Relaxed structures: Fm-3m Pd(100) on C2/m Ga2O3(100)

9 cells of Pd(100) on 4 of Ga2O3(100), with [01-1] along [021]; the film is strained by +4.0% and −0.7% in the plane and −2.3% along its normal. The learned potential PET-MAD placed the film on the substrate, for up to three pairs of terminations. DFT then relaxed up to 6 Å on each side of the interface, with the rest of the substrate held and the rest of the film rigid, and the same atoms of each slab alone.

The interface (Ga64O96Pd54), relaxed in r2SCAN+rVV10:
214
Lattice="6.0793 5.807 0 -6.0793 5.807 0 0 0 48" pbc="T T F"
O -4.56 4.522 7.249
O -1.52 4.522 7.249
O 1.52 4.522 7.249
O 4.559 4.522 7.249
O -4.562 7.026 7.231
O -1.522 7.026 7.231
O 1.518 7.026 7.231
O 4.557 7.026 7.231
Ga -3.042 5.777 7.508
Ga -0.002 5.777 7.508
Ga 3.038 5.777 7.508
Ga -0.002 11.584 7.508
Ga -1.52 2.866 8.109
Ga 1.519 2.866 8.109
Ga -1.52 8.673 8.109
Ga 1.519 8.673 8.109
O 0 2.854 9.171
O -3.04 8.661 9.171
O 0 8.661 9.171
O 3.039 8.661 9.171
O -3.04 5.8 9.399
O 0 5.8 9.399
O 3.04 5.8 9.399
O 0 11.607 9.399
Ga -4.559 5.769 10.413
Ga -1.52 5.769 10.413
Ga 1.52 5.769 10.413
Ga 4.559 5.769 10.413
Ga -3.042 2.958 11.119
Ga -0.002 2.958 11.119
Ga 3.038 2.958 11.119
Ga -0.002 8.765 11.119
O -1.521 1.573 11.324
O 1.519 1.573 11.324
O -1.522 4.153 11.254
O 1.518 4.153 11.254
O -1.521 7.38 11.324
O 1.519 7.38 11.324
O -1.522 9.96 11.254
O 1.518 9.96 11.254
O 0 2.749 13.143
O -3.04 8.556 13.143
O 0 8.556 13.143
O 3.04 8.556 13.143
O 0 0.141 13.231
O -3.04 5.948 13.231
O 0 5.948 13.231
O 3.04 5.948 13.231
Ga -4.559 7.16 13.311
Ga -1.52 7.16 13.311
Ga 1.52 7.16 13.311
Ga 4.559 7.16 13.311
Ga -3.04 4.341 14.118
Ga 0 4.341 14.118
Ga 3.04 4.341 14.118
Ga 0 10.148 14.118
O -1.52 1.485 15.241
O 1.52 1.485 15.241
O -1.52 4.299 15.157
O 1.52 4.299 15.157
O -1.52 7.292 15.241
O 1.52 7.292 15.241
O -1.52 10.106 15.157
O 1.52 10.106 15.157
Ga 0 1.442 16.28
Ga -3.04 7.249 16.28
Ga 0 7.249 16.28
Ga 3.04 7.249 16.28
Ga -4.559 4.431 17.087
Ga -1.52 4.431 17.087
Ga 1.52 4.431 17.087
Ga 4.559 4.431 17.087
O -3.04 5.643 17.167
O 0 5.643 17.167
O 3.04 5.643 17.167
O 0 11.45 17.167
O -3.04 3.035 17.255
O 0 3.035 17.255
O 3.04 3.035 17.255
O 0 8.842 17.255
O -1.52 4.206 19.084
O 1.52 4.206 19.084
O -1.52 10.013 19.084
O 1.52 10.013 19.084
O -1.52 1.599 19.172
O 1.52 1.599 19.172
O -1.52 7.405 19.172
O 1.52 7.405 19.172
Ga 0 2.811 19.252
Ga -3.04 8.618 19.252
Ga 0 8.618 19.252
Ga 3.04 8.618 19.252
Ga -4.559 5.799 20.06
Ga -1.52 5.799 20.06
Ga 1.52 5.799 20.06
Ga 4.559 5.799 20.06
O -3.04 5.756 21.099
O 0 5.756 21.099
O 3.04 5.756 21.099
O 0 11.563 21.099
O -3.04 2.943 21.182
O 0 2.943 21.182
O 3.04 2.943 21.182
O 0 8.749 21.182
Ga -1.52 2.9 22.221
Ga 1.52 2.9 22.221
Ga -1.52 8.707 22.221
Ga 1.52 8.707 22.221
Ga 0 0.081 23.029
Ga -3.04 5.888 23.029
Ga 0 5.888 23.029
Ga 3.04 5.888 23.029
O -4.559 7.1 23.109
O -1.52 7.1 23.109
O 1.52 7.1 23.109
O 4.559 7.1 23.109
O -4.559 4.492 23.197
O -1.52 4.492 23.197
O 1.52 4.492 23.197
O 4.559 4.492 23.197
O -3.03 5.656 25.016
O 0.006 5.675 25.03
O 3.036 5.674 25.029
O -0.006 11.462 25.016
O -3.042 3.05 25.109
O -0.005 3.071 25.09
O 3.049 3.071 25.09
O 0.006 8.856 25.111
Ga -1.523 4.266 25.185
Ga 1.522 4.272 25.183
Ga -1.513 10.073 25.185
Ga 1.521 10.063 25.185
Ga -0.022 1.457 25.949
Ga -3.013 7.264 25.95
Ga 0.015 7.259 26.013
Ga 3.028 7.26 26.011
O -4.557 7.231 26.925
O -1.518 7.237 27.022
O 4.561 7.236 27.018
O -1.522 4.382 27.117
O 1.522 4.413 27.11
O 4.565 4.38 27.117
O 1.522 7.241 27.078
O 1.522 10.156 27.117
Ga 0.002 4.361 28.142
Ga 3.042 4.361 28.143
Ga -3.039 4.368 28.152
Ga 0.004 10.175 28.151
Ga 1.521 1.457 28.82
O 0.056 0.175 29.045
Ga -1.481 1.454 28.953
O 0.05 2.733 29.004
O -3.095 5.981 29.049
Ga -1.554 7.261 28.958
Ga 1.523 7.257 29.019
O -3.088 8.541 29.009
O -0.038 5.955 29.102
O 3.086 5.956 29.102
O -0.034 8.562 29.081
O 3.081 8.562 29.082
Pd -2.549 3.334 31.279
Pd 1.548 3.29 31.333
Pd -4.531 5.283 31.35
Pd -0.433 5.263 31.281
Pd 3.525 5.261 31.283
Pd -0.438 9.141 31.278
Pd -0.566 1.391 31.375
Pd -2.421 7.199 31.384
Pd 1.544 7.208 31.502
Pd -0.496 3.352 33.218
Pd -2.484 5.237 33.229
Pd -2.489 9.161 33.222
Pd -0.5 11.046 33.226
Pd 1.546 5.217 33.281
Pd -4.533 7.2 33.256
Pd -0.484 7.204 33.288
Pd 3.578 7.204 33.286
Pd 1.546 9.184 33.287
Pd -0.482 1.394 35.127
Pd -2.5 3.337 35.147
Pd 1.547 3.314 35.141
Pd -4.532 5.28 35.142
Pd -0.481 5.255 35.145
Pd 3.576 5.257 35.144
Pd -2.502 7.201 35.127
Pd 1.547 7.202 35.135
Pd -0.484 9.146 35.147
Pd -0.479 3.329 37.02
Pd -2.506 5.265 37.02
Pd 1.547 5.265 37.02
Pd -4.532 7.201 37.02
Pd -0.479 7.201 37.02
Pd 3.574 7.201 37.02
Pd -2.506 9.136 37.02
Pd 1.547 9.136 37.02
Pd -0.479 11.072 37.02
Pd -0.484 1.39 38.906
Pd -2.51 3.326 38.906
Pd 1.543 3.326 38.906
Pd -4.537 5.262 38.906
Pd -0.484 5.262 38.906
Pd 3.569 5.262 38.906
Pd -2.51 7.197 38.906
Pd 1.543 7.197 38.906
Pd -0.484 9.133 38.906
Pd -0.484 3.326 40.782
Pd -2.511 5.262 40.782
Pd 1.542 5.262 40.782
Pd -4.537 7.197 40.782
Pd -0.484 7.197 40.782
Pd 3.569 7.197 40.782
Pd -2.511 9.133 40.782
Pd 1.542 9.133 40.782
Pd -0.484 11.069 40.782

The strained slab of Fm-3m Pd(100) alone (Pd54), relaxed in r2SCAN+rVV10:
54
Lattice="6.0793 5.807 0 -6.0793 5.807 0 0 0 23.04" pbc="T T F"
Pd -0.47 1.394 6.812
Pd -2.496 3.329 6.812
Pd 1.556 3.329 6.812
Pd -4.522 5.266 6.811
Pd -0.47 5.264 6.812
Pd 3.583 5.265 6.811
Pd -2.496 7.2 6.811
Pd 1.557 7.2 6.811
Pd -0.47 9.136 6.811
Pd -0.47 3.329 8.696
Pd -2.497 5.264 8.695
Pd 1.556 5.264 8.695
Pd -4.523 7.2 8.695
Pd -0.47 7.2 8.695
Pd 3.582 7.2 8.696
Pd -2.497 9.136 8.695
Pd 1.556 9.136 8.694
Pd -0.47 11.072 8.695
Pd -0.47 1.393 10.574
Pd -2.497 3.329 10.574
Pd 1.556 3.329 10.574
Pd -4.523 5.264 10.574
Pd -0.471 5.264 10.574
Pd 3.582 5.264 10.574
Pd -2.497 7.2 10.574
Pd 1.556 7.2 10.574
Pd -0.47 9.136 10.573
Pd -0.471 3.328 12.459
Pd -2.498 5.264 12.459
Pd 1.555 5.264 12.459
Pd -4.524 7.2 12.459
Pd -0.471 7.2 12.459
Pd 3.581 7.2 12.459
Pd -2.498 9.135 12.459
Pd 1.555 9.135 12.459
Pd -0.471 11.071 12.459
Pd -0.476 1.389 14.344
Pd -2.502 3.325 14.344
Pd 1.551 3.325 14.344
Pd -4.529 5.261 14.344
Pd -0.476 5.261 14.344
Pd 3.577 5.261 14.344
Pd -2.502 7.196 14.344
Pd 1.551 7.196 14.344
Pd -0.476 9.132 14.344
Pd -0.476 3.325 16.221
Pd -2.503 5.261 16.221
Pd 1.55 5.261 16.221
Pd -4.529 7.196 16.221
Pd -0.476 7.196 16.221
Pd 3.576 7.196 16.221
Pd -2.503 9.132 16.221
Pd 1.55 9.132 16.221
Pd -0.476 11.068 16.221
